Relaxed crystal structures

CdBeS2 (I-42d), relaxed in HSEsol:
{"group": "I-42d", "cell": {"a": 5.406, "c": 10.142}, "sites": [["Cd", "4a", 0, 0, 0], ["Be", "4b", 0, 0, 0.5], ["S", "8d", 0.3126, 0.25, 0.125]]}
